Relaxed surfaces of Bi2InO5 (Pnma)

Miller indices refer to the conventional cell with roughly a = 8.0 Å, b = 3.8 Å, c = 16.3 Å. A slab's termination, or an adsorbate's site, needn't be the most stable one. Unless it was free, the lattice is the bulk crystal's, which may come from another functional.

A (101) slab (8 Bi, 4 In and 20 O atoms), relaxed in RPBE:
32
Lattice="3.8007 0 0 0 18.4258 0 0 0 20.9851" pbc="T T F"
O 0.95 0.304 7.255
O 0.95 3.237 7.388
O 2.851 15.732 7.519
In 0.95 16.708 7.499
Bi 2.851 1.851 7.558
O 2.851 6.033 7.87
In 0.95 5.157 8.305
O 0.95 9.88 8.628
O 2.851 12.717 8.854
Bi 2.851 8.136 9.033
O 0.95 16.074 9.538
O 0.95 7.006 9.673
Bi 0.95 11.599 9.744
Bi 2.851 14.886 9.749
O 2.851 1.695 9.755
O 0.95 4.184 10.257
O 2.851 10.715 10.728
Bi 0.95 0.014 11.236
Bi 2.851 3.301 11.241
O 0.95 13.205 11.23
O 2.851 7.894 11.312
O 2.851 17.252 11.447
Bi 0.95 6.764 11.952
O 0.95 2.183 12.131
O 2.851 5.02 12.357
In 2.851 9.742 12.68
O 0.95 8.867 13.116
Bi 0.95 13.049 13.427
In 2.851 16.618 13.486
O 0.95 17.594 13.466
O 2.851 11.663 13.598
O 2.851 14.596 13.73

A (101) slab with H added as an adsorbate (16 Bi, 1 H, 8 In and 40 O atoms), relaxed in RPBE with the first 32 atoms held:
65
Lattice="7.6014 0 0 0 18.4258 0 0 0 20.9851" pbc="T T F"
O 0.95 0.304 6.005
O 4.751 0.304 6.005
O 0.95 3.237 6.138
O 4.751 3.237 6.138
In 0.95 16.708 6.249
In 4.751 16.708 6.249
Bi 2.851 1.851 6.308
Bi 6.651 1.851 6.308
O 2.851 15.732 6.269
O 6.651 15.732 6.269
O 2.851 6.033 6.62
O 6.651 6.033 6.62
In 0.95 5.157 7.055
In 4.751 5.157 7.055
O 0.95 9.88 7.378
O 4.751 9.88 7.378
O 2.851 12.717 7.604
O 6.651 12.717 7.604
Bi 2.851 8.136 7.783
Bi 6.651 8.136 7.783
O 0.95 16.074 8.288
O 4.751 16.074 8.288
O 0.95 7.006 8.423
O 4.751 7.006 8.423
O 2.851 1.695 8.505
O 6.651 1.695 8.505
Bi 0.95 11.599 8.494
Bi 4.751 11.599 8.494
Bi 2.851 14.886 8.499
Bi 6.651 14.886 8.499
O 0.95 4.184 9.007
O 4.751 4.184 9.007
Bi 0.95 0.141 9.411
O 2.833 10.755 9.507
O 6.669 10.755 9.507
O 0.95 13.286 9.843
O 4.751 13.177 9.934
Bi 2.968 3.344 10.049
Bi 6.533 3.344 10.049
O 2.886 7.988 10.025
O 6.616 7.988 10.025
Bi 4.751 18.416 10.258
O 2.59 17.612 10.513
O 6.912 17.612 10.513
Bi 0.95 6.796 10.699
Bi 4.751 6.816 10.664
O 0.95 1.761 10.996
O 4.751 2.08 10.988
O 3.181 5.511 11.156
O 6.321 5.511 11.156
In 2.874 9.731 11.447
In 6.628 9.731 11.447
O 0.95 8.866 11.841
H 0.95 1.308 11.861
O 4.751 8.628 11.93
Bi 0.95 13.272 12.099
Bi 4.751 12.958 12.159
O 2.602 14.656 12.203
O 6.9 14.656 12.203
O 4.751 17.362 12.294
O 3.137 11.56 12.395
O 6.365 11.56 12.395
In 2.665 16.73 12.449
In 6.836 16.73 12.449
O 0.95 17.429 13.355

A (101) slab with OH added as an adsorbate (16 Bi, 1 H, 8 In and 41 O atoms), relaxed in RPBE with the first 32 atoms held:
66
Lattice="7.6014 0 0 0 18.4258 0 0 0 20.9851" pbc="T T F"
O 0.95 0.304 6.005
O 4.751 0.304 6.005
O 0.95 3.237 6.138
O 4.751 3.237 6.138
In 0.95 16.708 6.249
In 4.751 16.708 6.249
Bi 2.851 1.851 6.308
Bi 6.651 1.851 6.308
O 2.851 15.732 6.269
O 6.651 15.732 6.269
O 2.851 6.033 6.62
O 6.651 6.033 6.62
In 0.95 5.157 7.055
In 4.751 5.157 7.055
O 0.95 9.88 7.378
O 4.751 9.88 7.378
O 2.851 12.717 7.604
O 6.651 12.717 7.604
Bi 2.851 8.136 7.783
Bi 6.651 8.136 7.783
O 0.95 16.074 8.288
O 4.751 16.074 8.288
O 0.95 7.006 8.423
O 4.751 7.006 8.423
O 2.851 1.695 8.505
O 6.651 1.695 8.505
Bi 0.95 11.599 8.494
Bi 4.751 11.599 8.494
Bi 2.851 14.886 8.499
Bi 6.651 14.886 8.499
O 0.95 4.184 9.007
O 4.751 4.184 9.007
O 2.841 10.682 9.479
O 6.658 10.696 9.489
O 0.945 13.249 9.939
Bi 0.909 18.394 9.938
Bi 4.802 0.01 9.971
Bi 2.55 3.196 10.046
Bi 6.508 3.243 10.021
O 4.744 13.153 9.983
O 2.861 7.831 10.089
O 6.604 7.874 10.082
O 6.637 17.16 10.188
O 2.833 17.264 10.201
Bi 4.783 6.783 10.693
Bi 0.904 6.85 10.705
O 0.754 2.111 10.833
O 5.179 1.963 11.034
O 6.77 4.895 11.269
In 2.882 9.731 11.428
In 6.602 9.773 11.449
O 0.93 8.914 11.803
O 4.754 8.75 11.851
O 2.234 4.899 12.009
Bi 4.727 12.946 12.198
Bi 0.933 13.196 12.193
In 2.793 16.642 12.225
O 4.74 17.484 12.24
O 0.928 17.675 12.206
In 6.679 16.642 12.267
H 0.391 4.531 12.379
O 3.088 11.573 12.407
O 6.4 11.607 12.425
O 2.572 14.628 12.494
O 6.907 14.626 12.519
O 1.257 4.518 12.932

A (101) slab with OH added as an adsorbate (16 Bi, 1 H, 8 In and 41 O atoms), relaxed in RPBE with the first 32 atoms held:
66
Lattice="7.6014 0 0 0 18.4258 0 0 0 20.9851" pbc="T T F"
O 0.95 0.304 6.005
O 4.751 0.304 6.005
O 0.95 3.237 6.138
O 4.751 3.237 6.138
In 0.95 16.708 6.249
In 4.751 16.708 6.249
Bi 2.851 1.851 6.308
Bi 6.651 1.851 6.308
O 2.851 15.732 6.269
O 6.651 15.732 6.269
O 2.851 6.033 6.62
O 6.651 6.033 6.62
In 0.95 5.157 7.055
In 4.751 5.157 7.055
O 0.95 9.88 7.378
O 4.751 9.88 7.378
O 2.851 12.717 7.604
O 6.651 12.717 7.604
Bi 2.851 8.136 7.783
Bi 6.651 8.136 7.783
O 0.95 16.074 8.288
O 4.751 16.074 8.288
O 0.95 7.006 8.423
O 4.751 7.006 8.423
O 2.851 1.695 8.505
O 6.651 1.695 8.505
Bi 0.95 11.599 8.494
Bi 4.751 11.599 8.494
Bi 2.851 14.886 8.499
Bi 6.651 14.886 8.499
O 0.95 4.184 9.007
O 4.751 4.184 9.007
O 2.863 10.702 9.474
O 6.656 10.713 9.482
Bi 2.662 3.297 9.941
O 1.021 13.188 9.949
O 4.794 13.195 9.937
Bi 6.565 3.244 10.002
O 2.843 7.876 10.055
O 6.642 7.878 10.056
Bi 0.955 18.261 10.138
O 2.813 16.999 10.21
Bi 4.787 18.323 10.163
O 6.63 17.177 10.439
Bi 0.931 6.74 10.702
Bi 4.744 6.725 10.687
O 1.048 2.185 10.89
O 5.146 2.052 11.013
O 6.676 5.027 11.035
O 2.83 4.998 11.079
In 2.826 9.708 11.421
In 6.64 9.715 11.426
O 0.925 8.826 11.862
O 4.737 8.862 11.856
Bi 5.034 13.089 12.146
Bi 1.152 13.041 12.159
O 6.576 14.569 12.153
O 6.69 11.649 12.35
In 2.82 16.553 12.321
O 0.992 17.593 12.264
O 4.639 17.604 12.272
O 2.724 11.598 12.377
O 2.833 14.51 12.524
In 6.609 16.661 12.64
O 6.637 16.473 14.678
H 6.679 17.346 15.102

A (101) slab (16 Bi, 8 In and 40 O atoms), relaxed in RPBE with the first 32 atoms held:
64
Lattice="7.6014 0 0 0 18.4258 0 0 0 20.9851" pbc="T T F"
O 0.95 0.304 6.005
O 4.751 0.304 6.005
O 0.95 3.237 6.138
O 4.751 3.237 6.138
In 0.95 16.708 6.249
In 4.751 16.708 6.249
Bi 2.851 1.851 6.308
Bi 6.651 1.851 6.308
O 2.851 15.732 6.269
O 6.651 15.732 6.269
O 2.851 6.033 6.62
O 6.651 6.033 6.62
In 0.95 5.157 7.055
In 4.751 5.157 7.055
O 0.95 9.88 7.378
O 4.751 9.88 7.378
O 2.851 12.717 7.604
O 6.651 12.717 7.604
Bi 2.851 8.136 7.783
Bi 6.651 8.136 7.783
O 0.95 16.074 8.288
O 4.751 16.074 8.288
O 0.95 7.006 8.423
O 4.751 7.006 8.423
O 2.851 1.695 8.505
O 6.651 1.695 8.505
Bi 0.95 11.599 8.494
Bi 4.751 11.599 8.494
Bi 2.851 14.886 8.499
Bi 6.651 14.886 8.499
O 0.95 4.184 9.007
O 4.751 4.184 9.007
O 2.854 10.716 9.503
O 6.637 10.677 9.497
Bi 0.926 0.002 9.943
O 4.757 13.267 9.944
Bi 4.81 0.16 10.017
Bi 6.611 3.311 9.977
O 2.794 7.91 10.031
O 0.939 13.13 10.013
Bi 2.609 3.28 10.099
O 6.66 7.862 10.068
O 2.865 17.331 10.185
O 6.609 17.253 10.17
Bi 0.895 6.731 10.634
Bi 4.681 6.74 10.682
O 0.753 2.198 10.885
O 6.849 5.261 11.018
O 5.255 2.15 11.077
O 2.407 5.414 11.196
In 2.801 9.669 11.42
In 6.653 9.675 11.438
O 4.729 8.803 11.816
O 0.92 8.564 11.917
Bi 0.939 12.861 12.211
Bi 4.745 13.208 12.169
In 2.893 16.639 12.183
In 6.584 16.65 12.225
O 0.933 17.484 12.199
O 4.74 17.699 12.248
O 2.559 11.477 12.429
O 6.89 11.501 12.421
O 3.102 14.62 12.452
O 6.367 14.628 12.474

A (101) slab with OH added as an adsorbate (16 Bi, 1 H, 8 In and 41 O atoms), relaxed in RPBE with the first 32 atoms held:
66
Lattice="7.6014 0 0 0 18.4258 0 0 0 20.9851" pbc="T T F"
O 0.95 0.304 6.005
O 4.751 0.304 6.005
O 0.95 3.237 6.138
O 4.751 3.237 6.138
In 0.95 16.708 6.249
In 4.751 16.708 6.249
Bi 2.851 1.851 6.308
Bi 6.651 1.851 6.308
O 2.851 15.732 6.269
O 6.651 15.732 6.269
O 2.851 6.033 6.62
O 6.651 6.033 6.62
In 0.95 5.157 7.055
In 4.751 5.157 7.055
O 0.95 9.88 7.378
O 4.751 9.88 7.378
O 2.851 12.717 7.604
O 6.651 12.717 7.604
Bi 2.851 8.136 7.783
Bi 6.651 8.136 7.783
O 0.95 16.074 8.288
O 4.751 16.074 8.288
O 0.95 7.006 8.423
O 4.751 7.006 8.423
O 2.851 1.695 8.505
O 6.651 1.695 8.505
Bi 0.95 11.599 8.494
Bi 4.751 11.599 8.494
Bi 2.851 14.886 8.499
Bi 6.651 14.886 8.499
O 0.95 4.184 9.007
O 4.751 4.184 9.007
Bi 0.95 0.11 9.348
O 2.833 10.765 9.514
O 6.668 10.764 9.514
O 4.751 13.192 9.945
O 0.95 13.31 9.859
Bi 2.964 3.367 10.049
Bi 6.536 3.368 10.049
O 2.884 7.992 10.032
O 6.618 7.992 10.032
Bi 4.751 0.05 10.173
O 2.597 17.637 10.457
O 6.906 17.636 10.457
Bi 0.95 6.808 10.7
Bi 4.751 6.825 10.663
O 0.951 1.874 11.042
O 4.751 2.098 10.967
O 3.186 5.5 11.141
O 6.316 5.5 11.141
In 2.873 9.741 11.447
In 6.629 9.741 11.447
O 0.95 8.878 11.844
O 4.751 8.644 11.931
Bi 0.95 13.284 12.099
Bi 4.751 12.962 12.165
O 2.59 14.69 12.244
O 6.912 14.69 12.246
O 4.751 17.404 12.234
O 0.954 1.654 12.447
O 3.131 11.575 12.399
O 6.372 11.576 12.399
In 2.697 16.751 12.385
In 6.805 16.75 12.385
H 0.952 0.622 12.629
O 0.951 17.586 13.168

A (101) slab (16 Bi, 8 In and 40 O atoms), relaxed in RPBE with the first 32 atoms held:
64
Lattice="7.6014 0 0 0 18.4258 0 0 0 20.9851" pbc="T T F"
O 0.95 0.304 6.005
O 4.751 0.304 6.005
O 0.95 3.237 6.138
O 4.751 3.237 6.138
In 0.95 16.708 6.249
In 4.751 16.708 6.249
Bi 2.851 1.851 6.308
Bi 6.651 1.851 6.308
O 2.851 15.732 6.269
O 6.651 15.732 6.269
O 2.851 6.033 6.62
O 6.651 6.033 6.62
In 0.95 5.157 7.055
In 4.751 5.157 7.055
O 0.95 9.88 7.378
O 4.751 9.88 7.378
O 2.851 12.717 7.604
O 6.651 12.717 7.604
Bi 2.851 8.136 7.783
Bi 6.651 8.136 7.783
O 0.95 16.074 8.288
O 4.751 16.074 8.288
O 0.95 7.006 8.423
O 4.751 7.006 8.423
O 2.851 1.695 8.505
O 6.651 1.695 8.505
Bi 0.95 11.599 8.494
Bi 4.751 11.599 8.494
Bi 2.851 14.886 8.499
Bi 6.651 14.886 8.499
O 0.95 4.184 9.007
O 4.751 4.184 9.007
O 2.84 10.719 9.487
O 6.661 10.718 9.487
Bi 0.95 0.321 9.628
O 0.95 13.273 9.835
O 4.751 13.176 9.92
Bi 2.89 3.332 10.019
Bi 6.611 3.332 10.02
O 2.875 7.927 10.05
O 6.627 7.927 10.05
Bi 4.751 0.024 10.462
Bi 4.751 6.739 10.661
Bi 0.95 6.819 10.704
O 0.951 2.185 10.84
O 2.56 17.948 10.871
O 6.943 17.947 10.872
O 4.751 2.21 10.987
O 3.15 5.304 11.075
O 6.352 5.303 11.075
In 2.89 9.729 11.443
In 6.612 9.729 11.443
O 0.95 8.879 11.82
O 4.751 8.642 11.924
O 2.617 14.718 12.02
O 6.885 14.718 12.022
Bi 4.751 12.97 12.14
Bi 0.95 13.349 12.07
O 3.134 11.58 12.362
O 6.369 11.58 12.362
O 4.751 17.343 12.452
In 2.652 16.736 12.615
In 6.851 16.736 12.616
O 0.951 17.032 13.727

A (101) slab with O added as an adsorbate (16 Bi, 8 In and 41 O atoms), relaxed in RPBE with the first 32 atoms held:
65
Lattice="7.6014 0 0 0 18.4258 0 0 0 20.9851" pbc="T T F"
O 0.95 0.304 6.005
O 4.751 0.304 6.005
O 0.95 3.237 6.138
O 4.751 3.237 6.138
In 0.95 16.708 6.249
In 4.751 16.708 6.249
Bi 2.851 1.851 6.308
Bi 6.651 1.851 6.308
O 2.851 15.732 6.269
O 6.651 15.732 6.269
O 2.851 6.033 6.62
O 6.651 6.033 6.62
In 0.95 5.157 7.055
In 4.751 5.157 7.055
O 0.95 9.88 7.378
O 4.751 9.88 7.378
O 2.851 12.717 7.604
O 6.651 12.717 7.604
Bi 2.851 8.136 7.783
Bi 6.651 8.136 7.783
O 0.95 16.074 8.288
O 4.751 16.074 8.288
O 0.95 7.006 8.423
O 4.751 7.006 8.423
O 2.851 1.695 8.505
O 6.651 1.695 8.505
Bi 0.95 11.599 8.494
Bi 4.751 11.599 8.494
Bi 2.851 14.886 8.499
Bi 6.651 14.886 8.499
O 0.95 4.184 9.007
O 4.751 4.184 9.007
O 2.859 10.69 9.477
O 6.647 10.683 9.485
O 4.761 13.243 9.938
Bi 0.888 0.017 9.997
Bi 3.114 3.201 9.998
Bi 6.775 3.262 10.018
O 0.954 13.15 9.98
Bi 4.802 18.415 9.974
O 2.855 7.833 10.069
O 6.658 7.85 10.091
O 6.661 17.158 10.202
O 2.87 17.294 10.215
Bi 0.883 6.706 10.673
Bi 4.804 6.838 10.71
O 4.955 2.155 10.852
O 0.518 1.99 11.031
O 6.662 5.054 11.078
In 2.804 9.688 11.411
In 6.701 9.751 11.451
O 0.93 8.723 11.843
O 4.773 8.883 11.796
Bi 0.978 12.919 12.197
Bi 4.768 13.18 12.191
In 2.907 16.636 12.227
O 4.775 17.674 12.227
In 6.621 16.625 12.278
O 0.956 17.48 12.25
O 2.61 11.539 12.392
O 6.891 11.598 12.414
O 3.133 14.622 12.486
O 6.397 14.611 12.523
O 2.442 5.075 12.636
O 3.38 5.684 13.228

A (101) slab with O added as an adsorbate (16 Bi, 8 In and 41 O atoms), relaxed in RPBE with the first 32 atoms held:
65
Lattice="7.6014 0 0 0 18.4258 0 0 0 20.9851" pbc="T T F"
O 0.95 0.304 6.005
O 4.751 0.304 6.005
O 0.95 3.237 6.138
O 4.751 3.237 6.138
In 0.95 16.708 6.249
In 4.751 16.708 6.249
Bi 2.851 1.851 6.308
Bi 6.651 1.851 6.308
O 2.851 15.732 6.269
O 6.651 15.732 6.269
O 2.851 6.033 6.62
O 6.651 6.033 6.62
In 0.95 5.157 7.055
In 4.751 5.157 7.055
O 0.95 9.88 7.378
O 4.751 9.88 7.378
O 2.851 12.717 7.604
O 6.651 12.717 7.604
Bi 2.851 8.136 7.783
Bi 6.651 8.136 7.783
O 0.95 16.074 8.288
O 4.751 16.074 8.288
O 0.95 7.006 8.423
O 4.751 7.006 8.423
O 2.851 1.695 8.505
O 6.651 1.695 8.505
Bi 0.95 11.599 8.494
Bi 4.751 11.599 8.494
Bi 2.851 14.886 8.499
Bi 6.651 14.886 8.499
O 0.95 4.184 9.007
O 4.751 4.184 9.007
O 2.843 10.683 9.456
O 6.642 10.724 9.49
O 0.945 13.172 9.947
Bi 4.838 0.028 10.015
Bi 2.714 3.306 9.97
Bi 6.51 3.311 9.963
O 4.67 13.191 9.97
Bi 1.075 18.41 10.023
O 2.851 7.877 10.057
O 6.651 7.89 10.062
O 2.917 17.168 10.216
O 6.706 17.342 10.329
Bi 0.95 6.739 10.704
Bi 4.746 6.787 10.707
O 1.229 2.111 10.948
O 5.007 2.138 10.946
O 2.853 5.011 11.088
O 6.657 5.011 11.087
In 2.813 9.728 11.41
In 6.68 9.718 11.429
O 4.741 8.913 11.845
O 0.957 8.784 11.872
O 6.362 14.62 11.927
Bi 0.857 12.967 12.175
Bi 4.581 13.062 12.194
O 2.637 11.655 12.306
In 2.97 16.631 12.275
O 1.08 17.621 12.253
O 4.771 17.757 12.267
O 6.871 11.568 12.412
In 6.697 16.881 12.424
O 3.091 14.615 12.523
O 6.657 15.019 13.389

A (101) slab (16 Bi, 8 In and 40 O atoms), relaxed in RPBE with the first 32 atoms held:
64
Lattice="7.6014 0 0 0 18.4258 0 0 0 20.9851" pbc="T T F"
O 0.95 0.304 6.005
O 4.751 0.304 6.005
O 0.95 3.237 6.138
O 4.751 3.237 6.138
In 0.95 16.708 6.249
In 4.751 16.708 6.249
Bi 2.851 1.851 6.308
Bi 6.651 1.851 6.308
O 2.851 15.732 6.269
O 6.651 15.732 6.269
O 2.851 6.033 6.62
O 6.651 6.033 6.62
In 0.95 5.157 7.055
In 4.751 5.157 7.055
O 0.95 9.88 7.378
O 4.751 9.88 7.378
O 2.851 12.717 7.604
O 6.651 12.717 7.604
Bi 2.851 8.136 7.783
Bi 6.651 8.136 7.783
O 0.95 16.074 8.288
O 4.751 16.074 8.288
O 0.95 7.006 8.423
O 4.751 7.006 8.423
O 2.851 1.695 8.505
O 6.651 1.695 8.505
Bi 0.95 11.599 8.494
Bi 4.751 11.599 8.494
Bi 2.851 14.886 8.499
Bi 6.651 14.886 8.499
O 0.95 4.184 9.007
O 4.751 4.184 9.007
O 2.875 10.687 9.498
O 6.613 10.716 9.501
O 4.74 13.266 9.922
Bi 1.023 0.11 9.998
Bi 4.74 0.055 9.951
Bi 2.806 3.308 9.987
O 6.603 7.904 10.037
O 0.953 13.125 10.008
Bi 6.417 3.312 10.096
O 2.856 7.868 10.071
O 2.848 17.25 10.164
O 6.657 17.337 10.183
Bi 0.896 6.709 10.687
Bi 4.71 6.759 10.65
O 4.566 2.234 10.899
O 3.035 5.231 11.01
O 1.456 2.098 11.064
O 6.216 5.363 11.177
In 2.807 9.686 11.442
In 6.661 9.684 11.426
O 0.933 8.715 11.835
O 4.731 8.734 11.904
Bi 0.939 12.868 12.209
Bi 4.745 13.218 12.163
In 2.893 16.66 12.224
In 6.618 16.654 12.185
O 0.958 17.523 12.239
O 4.75 17.692 12.197
O 2.619 11.534 12.414
O 6.867 11.527 12.409
O 6.393 14.636 12.44
O 3.107 14.639 12.463

A (101) slab with CO added as an adsorbate (16 Bi, 1 C, 8 In and 41 O atoms), relaxed in RPBE with the first 32 atoms held:
66
Lattice="7.6014 0 0 0 18.4258 0 0 0 20.9851" pbc="T T F"
O 0.95 0.304 6.005
O 4.751 0.304 6.005
O 0.95 3.237 6.138
O 4.751 3.237 6.138
In 0.95 16.708 6.249
In 4.751 16.708 6.249
Bi 2.851 1.851 6.308
Bi 6.651 1.851 6.308
O 2.851 15.732 6.269
O 6.651 15.732 6.269
O 2.851 6.033 6.62
O 6.651 6.033 6.62
In 0.95 5.157 7.055
In 4.751 5.157 7.055
O 0.95 9.88 7.378
O 4.751 9.88 7.378
O 2.851 12.717 7.604
O 6.651 12.717 7.604
Bi 2.851 8.136 7.783
Bi 6.651 8.136 7.783
O 0.95 16.074 8.288
O 4.751 16.074 8.288
O 0.95 7.006 8.423
O 4.751 7.006 8.423
O 2.851 1.695 8.505
O 6.651 1.695 8.505
Bi 0.95 11.599 8.494
Bi 4.751 11.599 8.494
Bi 2.851 14.886 8.499
Bi 6.651 14.886 8.499
O 0.95 4.184 9.007
O 4.751 4.184 9.007
O 2.835 10.679 9.499
O 6.657 10.72 9.507
O 0.959 13.276 9.937
Bi 4.726 18.413 9.948
Bi 1.009 0.155 10.013
Bi 2.81 3.307 9.978
O 6.595 7.911 10.031
O 4.738 13.13 10.01
Bi 6.41 3.279 10.094
O 2.859 7.864 10.067
O 2.806 17.259 10.194
O 6.666 17.301 10.154
Bi 4.694 6.728 10.634
Bi 0.881 6.742 10.682
O 4.554 2.193 10.884
O 3.05 5.261 11.023
O 1.46 2.14 11.08
O 6.206 5.413 11.202
In 2.854 9.675 11.44
In 6.602 9.668 11.421
O 0.929 8.805 11.821
O 4.718 8.562 11.917
Bi 4.742 12.86 12.209
Bi 0.957 13.217 12.164
In 6.696 16.629 12.156
O 4.747 17.498 12.182
O 0.921 17.718 12.234
In 2.781 16.673 12.267
O 3.084 11.505 12.42
O 6.352 11.47 12.436
O 2.564 14.643 12.469
O 6.905 14.62 12.467
C 2.842 17.74 14.908
O 2.848 0.013 15.805

A (101) slab with CO added as an adsorbate (16 Bi, 1 C, 8 In and 41 O atoms), relaxed in RPBE with the first 32 atoms held:
66
Lattice="7.6014 0 0 0 18.4258 0 0 0 20.9851" pbc="T T F"
O 0.95 0.304 6.005
O 4.751 0.304 6.005
O 0.95 3.237 6.138
O 4.751 3.237 6.138
In 0.95 16.708 6.249
In 4.751 16.708 6.249
Bi 2.851 1.851 6.308
Bi 6.651 1.851 6.308
O 2.851 15.732 6.269
O 6.651 15.732 6.269
O 2.851 6.033 6.62
O 6.651 6.033 6.62
In 0.95 5.157 7.055
In 4.751 5.157 7.055
O 0.95 9.88 7.378
O 4.751 9.88 7.378
O 2.851 12.717 7.604
O 6.651 12.717 7.604
Bi 2.851 8.136 7.783
Bi 6.651 8.136 7.783
O 0.95 16.074 8.288
O 4.751 16.074 8.288
O 0.95 7.006 8.423
O 4.751 7.006 8.423
O 2.851 1.695 8.505
O 6.651 1.695 8.505
Bi 0.95 11.599 8.494
Bi 4.751 11.599 8.494
Bi 2.851 14.886 8.499
Bi 6.651 14.886 8.499
O 0.95 4.184 9.007
O 4.751 4.184 9.007
O 2.837 10.677 9.497
O 6.655 10.719 9.505
Bi 4.727 0.006 9.936
O 0.957 13.271 9.939
Bi 1.011 0.166 10.017
Bi 2.811 3.315 9.972
O 6.592 7.911 10.032
O 4.736 13.132 10.008
Bi 6.41 3.283 10.099
O 2.86 7.864 10.07
O 2.807 17.259 10.169
O 6.667 17.342 10.184
Bi 4.694 6.732 10.634
Bi 0.879 6.744 10.691
O 4.552 2.195 10.881
O 3.052 5.26 11.017
O 1.463 2.156 11.082
O 6.201 5.414 11.202
In 2.854 9.677 11.439
In 6.6 9.671 11.421
O 0.928 8.811 11.814
O 4.719 8.563 11.92
Bi 4.737 12.864 12.208
Bi 0.943 13.214 12.165
In 6.695 16.646 12.181
In 2.786 16.654 12.223
O 4.734 17.487 12.195
O 0.942 17.706 12.248
O 3.086 11.504 12.419
O 6.355 11.479 12.429
O 6.902 14.627 12.443
O 2.567 14.631 12.471
C 1.026 5.072 14.428
O 1.037 4.369 15.324

A (101) slab with C added as an adsorbate (16 Bi, 1 C, 8 In and 40 O atoms), relaxed in RPBE with the first 32 atoms held:
65
Lattice="7.6014 0 0 0 18.4258 0 0 0 20.9851" pbc="T T F"
O 0.95 0.304 6.005
O 4.751 0.304 6.005
O 0.95 3.237 6.138
O 4.751 3.237 6.138
In 0.95 16.708 6.249
In 4.751 16.708 6.249
Bi 2.851 1.851 6.308
Bi 6.651 1.851 6.308
O 2.851 15.732 6.269
O 6.651 15.732 6.269
O 2.851 6.033 6.62
O 6.651 6.033 6.62
In 0.95 5.157 7.055
In 4.751 5.157 7.055
O 0.95 9.88 7.378
O 4.751 9.88 7.378
O 2.851 12.717 7.604
O 6.651 12.717 7.604
Bi 2.851 8.136 7.783
Bi 6.651 8.136 7.783
O 0.95 16.074 8.288
O 4.751 16.074 8.288
O 0.95 7.006 8.423
O 4.751 7.006 8.423
O 2.851 1.695 8.505
O 6.651 1.695 8.505
Bi 0.95 11.599 8.494
Bi 4.751 11.599 8.494
Bi 2.851 14.886 8.499
Bi 6.651 14.886 8.499
O 0.95 4.184 9.007
O 4.751 4.184 9.007
O 2.837 10.832 9.515
O 6.666 10.84 9.537
Bi 4.84 0.547 9.584
Bi 1.043 0.436 9.652
O 4.729 13.245 9.934
O 0.978 13.322 9.878
Bi 2.868 3.455 10.042
O 2.857 8.075 10.022
O 6.646 8.065 10.059
Bi 6.701 3.583 10.261
O 2.824 17.834 10.621
Bi 4.766 6.906 10.747
Bi 0.921 6.938 10.756
O 1.318 2.152 10.91
O 4.449 2.174 10.894
O 6.71 18.269 10.878
O 2.823 5.096 11.224
O 6.686 5.488 11.175
In 2.866 9.853 11.444
In 6.613 9.876 11.478
O 4.745 8.956 11.934
O 0.934 9.085 11.923
O 6.963 14.92 11.973
Bi 4.706 13.076 12.135
Bi 0.919 13.331 12.068
O 3.016 11.785 12.348
In 6.349 16.797 12.258
O 6.387 11.787 12.39
O 2.467 14.844 12.39
In 3.025 16.772 12.351
O 4.73 17.149 13.413
C 2.004 0.213 14.052
O 1.998 1.117 14.737

A (101) slab with C added as an adsorbate (16 Bi, 1 C, 8 In and 40 O atoms), relaxed in RPBE with the first 32 atoms held:
65
Lattice="7.6014 0 0 0 18.4258 0 0 0 20.9851" pbc="T T F"
O 0.95 0.304 6.005
O 4.751 0.304 6.005
O 0.95 3.237 6.138
O 4.751 3.237 6.138
In 0.95 16.708 6.249
In 4.751 16.708 6.249
Bi 2.851 1.851 6.308
Bi 6.651 1.851 6.308
O 2.851 15.732 6.269
O 6.651 15.732 6.269
O 2.851 6.033 6.62
O 6.651 6.033 6.62
In 0.95 5.157 7.055
In 4.751 5.157 7.055
O 0.95 9.88 7.378
O 4.751 9.88 7.378
O 2.851 12.717 7.604
O 6.651 12.717 7.604
Bi 2.851 8.136 7.783
Bi 6.651 8.136 7.783
O 0.95 16.074 8.288
O 4.751 16.074 8.288
O 0.95 7.006 8.423
O 4.751 7.006 8.423
O 2.851 1.695 8.505
O 6.651 1.695 8.505
Bi 0.95 11.599 8.494
Bi 4.751 11.599 8.494
Bi 2.851 14.886 8.499
Bi 6.651 14.886 8.499
O 0.95 4.184 9.007
O 4.751 4.184 9.007
O 2.833 10.695 9.483
O 6.665 10.661 9.487
O 0.935 13.256 9.948
Bi 0.895 0.061 10.008
Bi 3.118 3.18 9.991
Bi 6.773 3.268 10.01
O 4.756 13.137 10.004
Bi 4.806 18.358 9.979
O 2.852 7.839 10.058
O 6.652 7.813 10.103
O 6.694 17.162 10.214
O 2.856 17.283 10.219
Bi 0.894 6.752 10.662
Bi 4.8 6.759 10.68
O 4.948 2.118 10.847
O 0.527 2.036 11.044
O 6.654 5.039 11.099
In 2.874 9.682 11.402
In 6.636 9.737 11.454
O 4.775 8.726 11.829
O 0.936 8.823 11.817
Bi 4.732 12.892 12.21
Bi 0.941 13.178 12.189
In 2.818 16.617 12.227
O 4.779 17.472 12.234
In 6.727 16.62 12.286
O 0.968 17.671 12.259
O 3.1 11.513 12.408
O 6.434 11.577 12.426
O 2.596 14.607 12.498
O 6.924 14.608 12.552
O 2.427 4.326 13.876
C 2.216 3.636 14.759
